Relaxed structures from a DFT study of interstitial H near the interface of amorphous Al2O3 on amorphous InGa3Zn2O8

They can include metastable forms and reference structures, such as a clean host or a free molecule. Learned potentials proposed many of the starting structures, and made any amorphous part.

A periodic cell (Al52Ga30HIn10O158Zn20, net moment 1 μB), relaxed in r2SCAN:
271
Lattice="11 0 0 0 11 0 0 0 25.3497" pbc="T T T"
Ga 8.366 3.935 0.229
O 7.883 9.389 0.189
O 0.281 9.912 0.268
In 2.507 3.907 0.446
Zn 7.6 0.348 0.728
Zn 3.593 0.666 0.668
O 5.592 7.192 0.679
Ga 9.588 9.092 0.921
Ga 5.533 5.236 0.957
Ga 3.442 7.355 0.992
O 3.677 5.478 1.142
O 8.962 5.491 1.124
O 5.784 3.193 1.194
In 0.002 6.193 1.25
O 1.518 7.738 1.177
O 8.971 2.835 1.591
O 2.987 2.275 1.656
Zn 10.915 2.855 1.713
O 3.29 10.078 1.693
O 0.353 0.974 1.77
Zn 1.432 9.714 1.907
O 8.985 10.562 2.114
O 6.266 0.347 2.154
O 0.816 4.448 2.289
O 9.87 7.803 2.311
Ga 6.027 2.09 2.608
Zn 8.303 6.408 2.747
O 6.005 5.513 2.783
O 3.938 7.815 2.769
O 7.249 8.009 3.041
Ga 10.274 0.368 3.184
Zn 8.701 3.66 3.284
Ga 5.627 7.286 3.339
Ga 2.818 2.001 3.445
Ga 3.851 9.842 3.423
In 7.283 10.019 3.462
O 0.376 9.824 3.601
O 0.944 6.706 3.816
O 7.277 2.446 3.917
O 4.64 2.531 3.851
Zn 4.779 4.571 3.901
Ga 10.708 8.061 3.956
O 2.857 0.322 4.093
Ga 1.273 4.8 4.056
O 9.999 1.896 4.252
O 8.721 5.25 4.278
Zn 2.785 7.128 4.304
O 5.417 9.754 4.377
O 1.754 2.943 4.561
O 3.106 5.215 4.654
O 8.699 10.692 4.885
O 2.959 8.896 5.026
Zn 1.614 10.329 5.129
Ga 8.305 1.53 5.2
O 5.188 7.212 5.161
Ga 5.473 2.438 5.56
O 5.898 4.248 5.604
O 10.054 7.997 5.641
O 0.522 4.709 5.8
Zn 10.693 2.921 5.86
Ga 4.631 8.844 5.965
O 6.646 1.123 6.078
In 7.816 5 6.188
Zn 4.815 5.844 6.404
O 8.739 2.882 6.481
In 2.437 3.866 6.525
Zn 10.761 6.324 6.605
O 4.028 2.414 6.726
In 9.133 9.578 6.678
O 0.588 10.291 6.708
O 4.546 10.439 6.989
O 7.099 9.15 7.19
O 0.942 2.47 7.428
Ga 6.332 10.807 7.379
O 9.194 5.742 7.483
O 1.33 7.046 7.516
O 6.335 5.982 7.64
Zn 1.537 0.621 7.718
O 3.652 5.081 7.739
O 4.239 8.032 7.763
Ga 0.865 8.75 7.799
O 8.83 0.264 8.044
Ga 4.435 1.905 8.441
In 8.031 2.234 8.465
O 10.118 8.907 8.512
O 6.123 1.163 8.688
Zn 2.921 6.708 8.683
Ga 3.876 9.766 8.664
In 6.208 7.805 8.76
O 3.135 0.721 8.891
Ga 5.464 4.814 8.944
O 2.061 9.465 8.953
Ga 0.367 2.731 9.207
O 7.137 3.997 9.163
Zn 8.787 5.145 9.25
O 9.648 3.226 9.522
O 5.497 9.68 9.632
O 0.241 0.867 9.716
O 4.508 3.278 9.661
Ga 9.591 10.894 9.74
O 1.633 3.946 9.803
O 4.876 6.297 9.937
Ga 9.526 7.896 9.935
O 7.81 7.264 9.979
Zn 1.887 0.015 10.344
O 10.141 6.232 10.347
Zn 6.305 0.227 10.552
O 8.214 0.971 10.556
O 2.255 6.912 10.695
Ga 3.091 3.332 10.814
O 9.791 9.461 11.014
In 0.816 5.407 11.156
O 2.989 9.832 11.355
O 2.447 1.759 11.546
In 9.12 2.583 11.618
Zn 7.784 6.279 11.733
Ga 4.343 6.406 11.708
Ga 2.201 8.328 11.936
O 5.311 1.043 12.036
O 0.007 3.491 11.971
O 3.498 4.678 12.039
O 8.254 4.46 12.19
O 6.023 6.894 12.395
Zn 3.655 0.218 12.509
Ga 1.058 1.571 12.801
Ga 9.83 9.066 12.846
O 10.269 1.113 12.885
O 3.488 7.497 13.02
O 8.476 7.804 12.989
O 0.625 8.32 13.014
O 0.616 5.624 13.294
Ga 6.152 1.878 13.39
O 1.95 0.088 13.517
Ga 6.705 8.234 13.503
O 7.996 2.1 13.629
O 5.986 3.689 13.691
Al 0.045 4.031 13.671
Zn 4.121 4.187 13.752
O 6.561 10.033 13.763
Al 7.83 4.062 13.855
O 1.244 2.828 14.115
Al 0.715 7.042 14.278
O 9.701 10.007 14.434
Ga 9.373 0.904 14.548
O 9.566 3.943 14.624
O 7.527 5.585 14.813
Al 3.755 7.518 14.835
O 4.218 5.717 15.04
O 5.503 1.369 15.115
O 5.794 7.617 15.096
O 3.383 9.321 15.118
Al 2.028 10.499 15.142
O 2.101 6.808 15.288
O 10.354 7.286 15.341
Al 6.46 10.847 15.288
O 3.307 3.444 15.51
Al 5.899 5.796 15.623
Al 8.781 6.521 15.74
O 8.058 0.39 15.894
Al 1.553 2.555 15.855
Al 2.578 5.156 15.9
Al 9.983 9 15.937
O 2.354 0.973 16.053
O 0.893 4.306 16.148
O 8.302 8.238 16.111
O 0.698 9.695 16.05
O 10.64 1.89 16.157
Al 4.819 2.71 16.168
Al 9.905 3.623 16.411
O 5.853 4.134 16.493
O 5.769 9.822 16.517
Al 6.621 8.23 16.735
Al 4.103 9.385 16.751
O 9.06 5.21 16.936
O 8.165 2.89 16.95
O 4.121 7.672 17.023
O 6.752 6.385 17.175
Al 7.384 4.436 17.361
Al 8.004 1.23 17.461
O 2.724 5.324 17.644
O 4.395 1.963 17.679
O 2.953 10.219 17.677
O 1.666 2.551 17.821
Al 1.208 9.632 17.775
Al 2.785 1.047 17.919
Al 10.952 1.757 18.129
O 10.286 9.129 18.123
O 10.397 3.486 18.226
Al 1.261 4.352 18.244
Al 2.962 6.998 18.16
O 1.491 7.967 18.224
O 6.599 0.629 18.332
O 9.411 0.805 18.449
O 6.934 8.558 18.464
O 0.958 0.248 18.578
O 0.222 5.751 18.615
Al 7.342 6.854 18.932
Al 9.562 5.071 18.959
Al 10.844 7.455 18.955
O 7.608 4.793 19.084
O 9.087 6.884 19.093
Al 5.22 1.582 19.228
Al 9.526 10.255 19.332
Al 6.454 10.073 19.388
O 4.8 9.364 19.638
O 3.423 0.963 19.702
O 3.551 6.83 19.792
O 1.982 4.23 20.033
O 6.074 2.916 20.133
O 6.052 6.454 20.085
O 8.042 10.112 20.226
O 0.387 1.976 20.257
Al 1.098 0.121 20.425
Al 6.243 4.711 20.52
O 5.771 0.475 20.619
Al 4.993 7.841 20.639
O 2.188 9.723 20.552
H 10.512 1.981 20.685
O 9.879 4.709 20.681
O 0.265 7.539 20.681
Al 3.869 10.476 20.68
Al 3.03 5.49 20.785
O 10.515 10.395 20.759
Al 1.445 3.082 21.252
O 4.461 4.604 21.358
Al 6.673 1.811 21.489
Al 0.118 5.864 21.513
Al 1.827 8.155 21.53
O 6.341 8.612 21.588
O 8.385 2.34 21.938
O 1.879 6.24 21.895
O 3.678 8.23 21.887
Al 7.7 9.588 21.89
O 7.275 4.893 22.031
O 1.124 0.468 22.192
O 2.801 2.474 22.236
Al 8.966 4.27 22.166
O 0.484 3.946 22.397
O 3.999 10.939 22.476
Al 10.723 10.205 22.581
Al 4.24 3.428 22.666
O 9.197 9.072 22.698
O 7.188 0.133 22.821
O 5.731 2.49 22.838
O 9.853 6.047 22.752
Al 2.579 0.849 23.032
O 0.926 8.876 23.022
Al 6.648 5.783 23.444
O 5.072 6.391 23.37
Al 8.543 1.384 23.462
Al 9.322 7.491 23.549
Al 4.295 7.917 23.483
Al 5.461 10.816 23.523
O 10.053 0.496 23.837
O 9.318 3.772 23.936
O 7.65 7.131 24.029
Al 0.089 3.959 24.083
O 5.469 9.154 24.13
O 4.104 3.508 24.42
O 2.959 8.024 24.621
O 2.144 0.559 24.673
Al 5.759 2.608 24.77
O 6.695 4.597 24.822
Al 1.137 8.412 24.777
O 5.151 0.886 24.877
O 7.584 1.917 24.855
O 0.971 5.174 24.98
O 10.357 7.716 24.968
O 0.548 2.594 25.095
Al 6.659 8.217 25.071
Al 0.452 0.759 25.252

A periodic cell (Al52Ga30HIn10O158Zn20, net moment 1 μB), relaxed in r2SCAN:
271
Lattice="11 0 0 0 11 0 0 0 25.3497" pbc="T T T"
O 7.862 9.371 0.181
Ga 8.32 3.913 0.272
O 0.277 9.899 0.257
In 2.483 3.907 0.472
O 5.564 7.197 0.631
Zn 7.569 0.325 0.673
Zn 3.59 0.67 0.713
Ga 9.575 9.086 0.92
Ga 5.515 5.244 0.958
Ga 3.44 7.362 0.996
O 3.664 5.483 1.141
O 8.947 5.486 1.088
O 5.78 3.204 1.201
O 1.516 7.73 1.174
In 10.994 6.189 1.27
O 8.986 2.83 1.607
O 2.986 2.281 1.685
Zn 10.926 2.843 1.733
O 3.288 10.057 1.699
O 0.352 0.962 1.779
Zn 1.423 9.715 1.906
O 6.27 0.351 2.142
O 8.981 10.555 2.094
O 0.823 4.442 2.294
O 9.859 7.79 2.312
Ga 6.033 2.089 2.611
Zn 8.284 6.388 2.738
O 6.003 5.529 2.774
O 3.941 7.804 2.774
O 7.245 8.008 3.016
Ga 10.258 0.354 3.191
Zn 8.732 3.632 3.32
Ga 5.629 7.298 3.365
Ga 3.846 9.831 3.432
In 7.284 10.019 3.446
Ga 2.827 1.999 3.471
O 0.37 9.814 3.601
O 0.94 6.7 3.804
O 7.281 2.438 3.92
O 4.648 2.529 3.858
Zn 4.789 4.572 3.902
Ga 10.699 8.051 3.959
O 2.856 0.313 4.099
Ga 1.279 4.796 4.066
O 9.999 1.902 4.247
O 8.721 5.248 4.272
Zn 2.779 7.124 4.305
O 5.423 9.733 4.366
O 1.754 2.941 4.578
O 3.111 5.214 4.65
O 8.715 10.689 4.866
O 2.962 8.888 5.03
Zn 1.611 10.32 5.133
Ga 8.307 1.521 5.207
O 5.198 7.208 5.178
Ga 5.484 2.437 5.566
O 5.908 4.248 5.599
O 10.051 7.989 5.644
O 0.523 4.713 5.805
Zn 10.694 2.922 5.873
Ga 4.635 8.841 5.974
O 6.649 1.108 6.073
In 7.821 5.003 6.194
Zn 4.817 5.833 6.412
O 8.74 2.877 6.481
In 2.436 3.865 6.541
Zn 10.767 6.324 6.621
O 4.037 2.421 6.727
In 9.139 9.578 6.678
O 0.583 10.287 6.71
O 4.551 10.439 6.984
O 7.104 9.147 7.186
O 0.943 2.474 7.437
Ga 6.335 10.802 7.39
O 9.201 5.731 7.488
O 1.337 7.05 7.523
O 6.338 5.981 7.642
Zn 1.517 0.618 7.739
O 3.65 5.084 7.744
O 4.241 8.037 7.77
Ga 0.864 8.75 7.811
O 8.833 0.264 8.043
Ga 4.439 1.91 8.443
In 8.039 2.235 8.473
O 10.116 8.909 8.518
O 6.128 1.171 8.684
Zn 2.933 6.714 8.69
Ga 3.877 9.773 8.665
In 6.214 7.804 8.763
O 3.141 0.722 8.887
Ga 5.477 4.817 8.958
O 2.061 9.473 8.956
Ga 0.372 2.741 9.22
O 7.147 3.999 9.162
Zn 8.798 5.149 9.266
O 9.651 3.225 9.523
O 5.512 9.692 9.614
O 0.252 0.865 9.7
O 4.514 3.281 9.662
Ga 9.598 10.897 9.742
O 1.643 3.956 9.802
O 4.888 6.302 9.941
Ga 9.529 7.901 9.948
O 7.818 7.253 9.977
O 10.174 6.244 10.325
Zn 1.902 0.026 10.353
O 8.218 0.977 10.547
Zn 6.313 0.233 10.551
O 2.296 6.927 10.714
Ga 3.099 3.34 10.816
O 9.789 9.467 11.019
In 0.838 5.424 11.158
O 3.013 9.84 11.352
O 2.452 1.764 11.537
In 9.12 2.582 11.629
Zn 7.755 6.291 11.741
Ga 4.319 6.43 11.71
O 5.332 1.048 12.037
O 10.989 3.523 11.954
O 3.5 4.688 12.035
Ga 2.208 8.352 11.958
O 8.23 4.469 12.174
O 6.003 6.914 12.401
Zn 3.675 0.228 12.512
O 10.284 1.099 12.844
Ga 1.064 1.572 12.796
Ga 9.822 9.083 12.857
O 8.467 7.814 12.983
O 0.626 8.332 13.018
O 3.476 7.512 13.051
O 0.648 5.636 13.29
Ga 6.192 1.86 13.397
O 1.963 0.087 13.507
Ga 6.7 8.235 13.527
O 8.032 2.121 13.641
O 5.99 3.67 13.703
Al 0.041 4.052 13.651
Zn 4.133 4.193 13.744
Al 7.826 4.083 13.848
O 6.549 10.031 13.779
O 1.267 2.864 14.076
Al 0.729 7.05 14.281
O 9.702 10.013 14.445
Ga 9.442 0.931 14.582
O 9.564 4.039 14.616
O 7.506 5.601 14.811
Al 3.755 7.526 14.87
O 4.222 5.723 15.043
O 5.527 1.358 15.111
O 5.784 7.63 15.123
Al 2.041 10.496 15.132
O 3.392 9.327 15.157
O 2.098 6.791 15.313
O 10.358 7.274 15.333
Al 6.471 10.832 15.313
O 3.323 3.437 15.486
Al 5.895 5.819 15.642
Al 8.797 6.49 15.72
Al 1.464 2.503 15.826
O 8.066 0.362 15.918
O 10.563 1.887 15.914
Al 2.593 5.12 15.886
Al 9.971 8.984 15.946
O 2.376 0.987 16.014
O 0.707 9.682 16.026
Al 4.851 2.73 16.118
O 8.293 8.206 16.091
O 0.906 4.252 16.186
Al 9.866 3.558 16.397
O 5.858 4.154 16.483
O 5.764 9.818 16.554
Al 6.643 8.239 16.766
Al 4.094 9.396 16.812
O 8.142 2.873 16.946
O 9.039 5.184 16.945
O 4.088 7.676 17.041
O 6.725 6.398 17.212
Al 7.372 4.426 17.366
Al 7.999 1.21 17.471
O 4.468 1.992 17.645
O 2.729 5.29 17.635
Al 1.208 9.608 17.738
O 2.894 10.275 17.668
O 1.618 2.445 17.833
Al 2.889 1.106 17.854
O 10.221 9.031 18.016
Al 2.929 6.967 18.145
O 10.395 3.46 18.221
Al 1.244 4.338 18.197
O 1.482 7.966 18.247
O 6.627 0.589 18.388
O 9.389 0.886 18.515
O 0.201 5.741 18.537
O 6.981 8.56 18.509
Al 0.001 1.806 18.558
O 0.679 0.026 18.695
Al 9.556 5.056 18.937
Al 10.827 7.415 18.944
Al 7.334 6.832 18.957
O 7.582 4.767 19.095
O 9.075 6.85 19.126
Al 5.263 1.552 19.219
Al 9.843 10.308 19.213
O 4.701 9.354 19.543
Al 6.416 9.969 19.512
O 3.484 0.963 19.627
O 3.528 6.805 19.775
O 1.923 4.259 20.024
O 6.031 6.434 20.108
H 8.238 0.331 20.244
O 6.068 2.869 20.186
O 8.157 10.361 20.227
O 0.56 1.866 20.27
Al 1.045 0.131 20.545
Al 6.217 4.671 20.524
Al 4.943 7.832 20.543
O 5.748 0.428 20.633
O 2.184 9.76 20.618
O 9.896 4.706 20.658
O 0.274 7.483 20.672
Al 3.856 10.5 20.654
Al 3.007 5.474 20.783
O 10.5 10.289 20.841
Al 1.393 3.047 21.214
O 6.454 8.781 21.195
O 4.429 4.574 21.353
Al 0.147 5.814 21.54
Al 1.816 8.156 21.532
Al 6.62 1.762 21.589
O 8.339 2.342 21.929
O 1.906 6.256 21.926
O 3.722 8.234 21.856
O 7.273 4.874 22.021
Al 7.698 9.666 21.968
Al 8.955 4.236 22.091
O 2.753 2.457 22.246
O 1.07 0.405 22.324
O 0.507 3.984 22.391
O 3.968 10.952 22.479
Al 4.179 3.421 22.679
Al 10.697 10.191 22.657
O 7.081 0.149 22.791
O 9.849 5.977 22.789
O 9.157 9.068 22.753
O 5.676 2.5 22.882
O 0.887 8.816 23.035
Al 2.552 0.846 23.067
O 5.077 6.378 23.316
Al 6.642 5.753 23.43
Al 4.272 7.88 23.466
Al 5.419 10.822 23.524
Al 8.743 1.737 23.57
Al 9.324 7.453 23.554
O 10.032 0.546 23.919
O 9.322 3.594 23.899
O 7.633 7.124 23.979
O 5.511 9.114 24.002
Al 0.102 3.966 24.072
O 4.065 3.506 24.441
O 2.961 8.027 24.616
O 2.159 0.569 24.722
Al 5.721 2.6 24.784
O 6.691 4.603 24.822
Al 1.127 8.388 24.785
O 5.148 0.862 24.909
O 7.556 1.957 24.876
O 0.945 5.187 24.987
O 10.336 7.701 24.981
Al 6.652 8.203 25.037
O 0.564 2.609 25.103
Al 0.457 0.76 25.27

A periodic cell (Al52Ga30HIn10O158Zn20, charge -1), relaxed in r2SCAN:
271
Lattice="11 0 0 0 11 0 0 0 25.3497" pbc="T T T"
Ga 8.328 3.968 0.231
O 7.824 9.395 0.296
O 0.286 9.955 0.3
In 2.508 3.906 0.437
Zn 7.173 0.28 0.486
Zn 3.684 0.719 0.626
Ga 5.546 5.25 0.865
O 5.63 7.235 0.883
Ga 3.367 7.352 1.031
Ga 9.567 9.152 0.98
O 3.682 5.499 1.116
O 5.655 3.079 1.234
O 8.957 5.526 1.159
In 10.972 6.215 1.249
O 1.484 7.767 1.225
O 8.969 2.905 1.639
O 2.95 2.279 1.669
Zn 10.893 2.913 1.703
O 3.322 10.166 1.722
O 0.359 1.033 1.77
Zn 1.474 9.777 1.898
O 6.226 0.289 2.191
O 9.019 10.518 2.227
O 0.804 4.492 2.324
O 9.88 7.814 2.358
Ga 6.026 2.039 2.625
O 6.003 5.45 2.748
Zn 8.333 6.424 2.785
O 3.894 7.854 2.781
Ga 10.32 0.388 3.161
Ga 5.613 7.248 3.178
O 7.263 7.973 3.175
Zn 8.599 3.712 3.283
Ga 2.813 2.004 3.444
Ga 3.883 9.886 3.442
In 7.313 9.998 3.451
O 0.425 9.849 3.613
O 4.637 2.514 3.884
Zn 4.782 4.541 3.858
O 0.99 6.732 3.914
O 7.263 2.402 3.962
Ga 10.757 8.093 3.964
O 2.877 0.347 4.143
Ga 1.281 4.825 4.074
O 10.025 1.816 4.32
O 8.714 5.247 4.335
Zn 2.847 7.135 4.36
O 5.437 9.818 4.421
O 1.746 2.94 4.576
O 3.127 5.182 4.673
O 8.606 10.663 4.996
O 5.126 7.214 5.076
O 2.968 8.924 5.061
Zn 1.628 10.345 5.142
Ga 8.33 1.511 5.229
Ga 5.502 2.447 5.56
O 5.915 4.255 5.611
O 10.091 8.013 5.652
Zn 10.733 2.906 5.836
O 0.543 4.7 5.828
Ga 4.656 8.849 5.941
O 6.686 1.201 6.204
In 7.819 4.985 6.234
Zn 4.828 5.866 6.353
O 8.789 2.873 6.505
In 2.47 3.854 6.504
Zn 10.765 6.324 6.585
O 4.058 2.416 6.742
In 9.131 9.553 6.705
O 0.588 10.297 6.715
O 4.563 10.435 7.005
O 7.102 9.149 7.242
O 0.973 2.458 7.438
Ga 6.335 10.804 7.391
O 9.208 5.753 7.503
O 1.359 7.033 7.482
O 6.323 6.016 7.622
Zn 1.547 0.604 7.728
O 3.682 5.082 7.722
O 4.243 8.028 7.764
Ga 0.882 8.731 7.763
O 8.858 0.24 8.094
Ga 4.452 1.888 8.449
In 8.03 2.202 8.457
O 10.141 8.833 8.474
O 6.123 1.129 8.742
Zn 2.915 6.696 8.687
Ga 3.88 9.751 8.663
In 6.193 7.805 8.775
O 3.144 0.712 8.886
Ga 5.431 4.816 8.886
O 2.058 9.47 8.926
O 7.12 3.988 9.031
Ga 0.371 2.724 9.198
Zn 8.784 5.115 9.253
O 9.65 3.208 9.531
O 4.505 3.277 9.649
O 0.252 0.868 9.725
O 5.477 9.659 9.669
O 1.619 3.939 9.817
Ga 9.592 10.928 9.796
O 4.864 6.276 9.938
Ga 9.53 7.881 9.91
O 7.805 7.287 9.969
Zn 1.904 0.003 10.341
O 10.094 6.212 10.38
Zn 6.297 0.21 10.579
O 8.209 0.986 10.579
O 2.16 6.894 10.64
Ga 3.091 3.323 10.808
O 9.81 9.457 10.981
In 0.774 5.376 11.191
O 2.99 9.798 11.338
O 2.459 1.729 11.498
In 9.164 2.584 11.657
Zn 7.84 6.295 11.724
Ga 4.414 6.355 11.73
Ga 2.201 8.28 11.894
O 3.53 4.652 12.033
O 5.306 1.022 12.053
O 0.019 3.508 12.054
O 8.208 4.443 12.114
O 6.068 6.895 12.38
Zn 3.657 0.177 12.517
O 10.287 1.048 12.798
Ga 1.06 1.548 12.753
Ga 9.857 9.094 12.829
O 8.499 7.83 12.947
O 3.499 7.456 12.971
O 0.634 8.316 12.992
O 0.664 5.633 13.297
Ga 6.183 1.865 13.389
O 1.947 0.055 13.49
Ga 6.735 8.235 13.502
O 8.027 2.098 13.604
O 5.992 3.677 13.655
Al 0.163 4.042 13.826
Zn 4.105 4.117 13.759
Al 7.844 4.078 13.806
O 6.578 10.031 13.755
O 1.383 2.771 14.039
Al 0.713 7.054 14.278
O 9.729 10.018 14.412
Ga 9.459 0.937 14.559
O 9.549 3.984 14.565
O 7.52 5.606 14.745
Al 3.755 7.488 14.794
O 4.215 5.693 15.007
O 5.536 1.362 15.107
O 5.769 7.609 15.059
O 3.364 9.287 15.077
Al 2.009 10.472 15.122
O 2.108 6.804 15.272
O 10.343 7.287 15.328
Al 6.499 10.844 15.292
O 3.324 3.423 15.512
Al 5.903 5.776 15.583
Al 8.769 6.506 15.725
Al 1.517 2.49 15.818
O 8.099 0.354 15.892
O 10.58 1.884 15.874
O 0.846 4.28 15.872
Al 2.553 5.124 15.856
Al 9.967 9.008 15.924
O 2.346 0.931 16.049
O 0.689 9.675 16.045
O 8.284 8.244 16.053
Al 4.833 2.695 16.164
Al 9.886 3.565 16.362
O 5.878 4.121 16.457
O 5.749 9.808 16.478
Al 6.608 8.221 16.693
Al 4.086 9.355 16.705
O 8.183 2.854 16.923
O 9.062 5.173 16.885
O 4.117 7.647 17.024
O 6.788 6.38 17.105
Al 7.409 4.404 17.328
Al 8.073 1.198 17.457
O 2.655 5.3 17.602
O 4.395 1.957 17.663
O 2.972 10.177 17.676
O 1.636 2.568 17.765
Al 1.191 9.634 17.78
Al 2.775 1.017 17.929
Al 2.923 6.978 18.138
O 10.262 9.134 18.139
O 10.409 3.467 18.195
O 1.464 7.957 18.193
O 6.628 0.616 18.281
Al 1.271 4.338 18.341
O 6.911 8.553 18.412
O 9.432 0.796 18.52
O 1.002 0.227 18.589
Al 0.007 1.8 18.552
O 0.2 5.738 18.566
Al 7.324 6.844 18.875
Al 10.829 7.445 18.944
O 7.636 4.766 19.04
Al 9.55 5.065 18.965
O 9.068 6.877 19.045
Al 5.228 1.589 19.219
Al 6.476 10.106 19.329
Al 9.489 10.215 19.403
O 3.507 0.916 19.665
O 5.905 6.348 19.833
O 3.451 6.849 19.801
O 4.929 9.32 19.815
O 6.052 2.935 20.111
O 1.948 4.27 20.067
O 0.568 1.915 20.254
O 7.977 9.951 20.274
Al 6.221 4.686 20.443
Al 1.08 0.157 20.495
O 5.837 0.531 20.578
Al 4.975 7.719 20.621
O 2.213 9.744 20.604
O 9.873 4.756 20.694
O 0.275 7.519 20.662
Al 3.902 10.483 20.733
Al 2.982 5.515 20.838
O 10.513 10.355 20.79
Al 1.373 3.066 21.261
O 4.439 4.675 21.395
Al 6.704 1.827 21.526
Al 1.814 8.174 21.547
Al 0.111 5.87 21.563
O 6.661 7.831 21.682
O 7.246 5.024 21.914
O 3.739 8.197 21.918
O 8.358 2.487 21.966
O 1.872 6.295 21.959
Al 7.525 9.48 21.959
H 5.897 9.809 22.053
O 2.771 2.511 22.241
Al 8.896 4.31 22.163
O 1.097 0.432 22.277
O 0.516 4.045 22.412
O 3.958 0.006 22.495
Al 10.664 10.23 22.617
Al 4.229 3.454 22.677
O 7.325 0.289 22.839
O 5.718 2.531 22.827
O 9.833 6.107 22.776
Al 6.661 6.435 22.838
O 9.122 9.115 22.756
O 0.869 8.86 23.044
Al 2.553 0.901 23.055
Al 5.527 10.761 23.383
Al 8.588 1.497 23.483
O 5.102 6.446 23.564
Al 9.331 7.546 23.594
Al 4.26 7.944 23.561
O 10.071 0.556 23.889
O 9.322 3.814 23.946
Al 0.082 4.022 24.085
O 7.677 7.168 24.103
O 5.457 9.143 24.23
O 4.074 3.474 24.431
O 2.17 0.622 24.715
O 2.916 8.065 24.671
O 5.301 0.829 24.847
Al 5.818 2.687 24.762
Al 1.098 8.45 24.807
O 7.62 1.982 24.893
O 6.66 4.497 24.908
O 0.969 5.222 25.005
O 10.334 7.77 25.029
O 0.562 2.656 25.102
Al 0.455 0.809 25.247
Al 6.641 8.18 25.153
